Relaxed surfaces of K2HfSi3O10H2 (P212121)

Miller indices refer to the conventional cell with roughly a = 10.2 Å, b = 13.3 Å, c = 7.2 Å. A slab's termination, or an adsorbate's site, needn't be the most stable one. Unless it was free, the lattice is the bulk crystal's, which may come from another functional.

A (010) slab (8 H, 4 Hf, 8 K, 40 O and 12 Si atoms), relaxed in r2SCAN with the first 42 atoms held:
72
Lattice="7.1842 0 0 0 10.2288 0 0 0 32.0157" pbc="T T F"
Hf 1.716 5.624 12.132
O 2.892 3.929 12.415
O 7.153 4.552 12.558
O 0.031 9.667 12.814
O 4.292 9.043 12.957
Hf 5.469 0.51 13.24
O 3.861 1.725 13.544
O 6.721 2.134 13.561
Si 3.594 3.297 13.719
Si 6.562 3.719 13.801
O 4.987 4.097 14.068
O 1.824 5.93 14.217
K 6.204 7.33 14.251
H 3.313 8.649 14.424
H 2.366 7.479 14.772
K 1.543 0.729 14.975
O 2.618 3.507 15.016
O 2.669 8.357 15.101
O 0.1 4.213 15.2
O 5.559 10.057 15.183
Si 1.638 4.789 15.35
Si 5.23 0.325 16.665
O 3.692 0.901 16.815
O 1.967 5.286 16.833
O 6.261 6.986 16.914
O 6.21 1.607 17
K 5.135 4.385 17.041
H 5.958 7.864 17.244
H 6.906 6.694 17.592
K 2.612 8.014 17.764
O 5.416 9.413 17.799
O 1.395 1.017 17.948
Si 2.97 1.395 18.215
Si 0.002 1.818 18.296
O 3.129 2.98 18.454
O 0.269 3.389 18.472
Hf 1.876 4.605 18.776
O 0.7 6.3 19.059
O 3.623 5.676 19.202
O 3.561 0.562 19.458
O 6.484 1.186 19.6
Hf 5.308 9.719 19.883
H 0.419 2.787 8.345
O 5.478 0.524 8.628
H 6.132 1.293 8.654
O 7.176 2.571 9.177
Si 5.578 10.009 10.05
O 7.056 9.31 10.221
O 4.493 8.799 10.283
K 5.269 3.501 10.441
K 1.346 1.668 11.148
O 5.37 0.872 11.238
O 2.177 9.24 11.4
Si 3.596 8.452 11.598
Si 0.614 8.811 11.574
O 3.258 6.851 11.699
O 0.51 7.205 11.797
O 4.103 8.138 20.218
O 6.85 8.492 20.317
Si 4.206 6.532 20.441
Si 0.003 6.891 20.418
O 5.769 6.103 20.616
O 1.777 4.243 20.778
K 4.938 3.447 20.868
K 1.677 1.614 21.575
O 0.901 6.544 21.733
O 3.464 6.033 21.795
Si 1.986 5.334 21.966
O 3.584 2.543 22.839
H 2.54 3.822 23.362
O 1.886 4.591 23.388
H 4.012 2.327 23.671
